Relaxed structures: I41/amd Sn(100) on P6/mmm HfB2(10-11)

3 cells of Sn(100) on 4 of HfB2(10-11), with [001] along [1-210]; the film is strained by +0.7% and −1.7% in the plane and +0.2% along its normal. The learned potential PET-MAD placed the film on the substrate, for up to three pairs of terminations. DFT then relaxed up to 6 Å on each side of the interface, with the rest of the substrate held and the rest of the film rigid, and the same atoms of each slab alone.

The interface (B48Hf24Sn24), relaxed in r2SCAN+rVV10:
96
Lattice="3.1328 0 0 0 17.6358 0 0 0 35.84" pbc="T T F"
B 0.002 2.275 6.832
B 1.568 6.684 6.832
B 0.002 11.093 6.832
B 1.568 15.502 6.832
Hf 1.567 0.425 7.089
Hf 0.001 4.834 7.089
Hf 1.567 9.243 7.089
Hf 0.001 13.652 7.089
B 1.568 2.902 7.312
B 0.002 7.311 7.312
B 1.568 11.72 7.312
B 0.002 16.128 7.312
B 1.566 4.045 8.842
B 0 8.454 8.842
B 1.566 12.863 8.842
B 0 17.271 8.842
Hf 3.132 2.128 9.228
Hf 1.566 6.537 9.228
Hf 3.132 10.946 9.228
Hf 1.566 15.355 9.228
B 1.566 0.213 9.528
B 3.132 4.622 9.528
B 1.566 9.031 9.528
B 3.132 13.44 9.528
B 1.567 1.327 10.978
B 0 5.736 10.978
B 1.567 10.145 10.978
B 0 14.554 10.978
Hf 1.566 3.816 11.329
Hf 0 8.225 11.329
Hf 1.566 12.634 11.329
Hf 0 17.043 11.329
B 0 1.883 11.678
B 1.566 6.292 11.678
B 0 10.701 11.678
B 1.566 15.11 11.678
B 0 2.996 13.104
B 1.566 7.405 13.104
B 0 11.814 13.104
B 1.566 16.223 13.104
Hf 1.567 1.071 13.459
Hf 0 5.476 13.469
Hf 1.568 9.889 13.454
Hf 0 14.298 13.468
B 1.567 3.558 13.822
B 0.001 7.967 13.808
B 1.567 12.381 13.812
B 0 16.782 13.813
B 0.003 9.076 15.248
B 0 0.259 15.254
B 1.568 4.672 15.291
B 1.567 13.49 15.273
Hf 0 2.748 15.593
Hf 1.57 7.158 15.583
Hf 0.003 11.566 15.578
Hf 1.567 15.973 15.603
B 1.567 0.827 15.949
B 1.57 9.65 15.935
B 0.002 5.238 15.997
B 0 14.053 15.985
B 1.567 1.949 17.369
B 0.005 6.381 17.437
B 1.571 10.759 17.359
B 3.132 15.178 17.453
Hf 0.001 0.045 17.735
Hf 0.006 8.868 17.724
Hf 1.57 4.428 17.809
Hf 1.563 13.233 17.753
B 0.002 2.484 17.982
B 1.571 6.96 17.985
B 0.007 11.31 17.963
B 1.564 15.715 18.047
Sn 3.051 2.265 20.291
Sn 1.611 8.153 20.284
Sn 0.019 11.277 20.26
Sn 1.59 17.006 20.289
Sn 3.055 5.433 20.392
Sn 1.838 14.135 20.631
Sn 0.394 5.349 23.34
Sn 1.292 8.255 23.274
Sn 0.992 17.044 23.329
Sn 0.356 11.155 23.35
Sn 1.09 14.041 23.438
Sn 0.57 2.366 23.466
Sn 2.148 2.359 26.316
Sn 2.571 5.298 26.316
Sn 2.148 8.237 26.316
Sn 2.571 11.177 26.316
Sn 2.148 14.116 26.316
Sn 2.571 17.056 26.316
Sn 0.823 2.365 29.072
Sn 0.707 5.305 29.085
Sn 0.823 8.244 29.072
Sn 0.707 11.183 29.085
Sn 0.823 14.123 29.072
Sn 0.707 17.062 29.085

The strained slab of I41/amd Sn(100) alone (Sn24), relaxed in r2SCAN+rVV10:
24
Lattice="3.1328 0 0 0 17.6358 0 0 0 21.6" pbc="T T F"
Sn 2.391 2.308 6.585
Sn 2.345 5.247 6.586
Sn 2.392 8.187 6.585
Sn 2.346 11.126 6.586
Sn 2.391 14.065 6.585
Sn 2.345 17.004 6.586
Sn 1.01 2.307 9.298
Sn 0.568 5.246 9.304
Sn 1.011 8.185 9.298
Sn 0.568 11.125 9.304
Sn 1.01 14.064 9.298
Sn 0.568 17.003 9.304
Sn 2.157 2.3 12.264
Sn 2.581 5.239 12.265
Sn 2.157 8.178 12.264
Sn 2.581 11.118 12.265
Sn 2.157 14.057 12.264
Sn 2.581 16.997 12.265
Sn 0.833 2.306 15.021
Sn 0.717 5.246 15.034
Sn 0.833 8.185 15.021
Sn 0.717 11.124 15.034
Sn 0.833 14.064 15.021
Sn 0.717 17.003 15.034
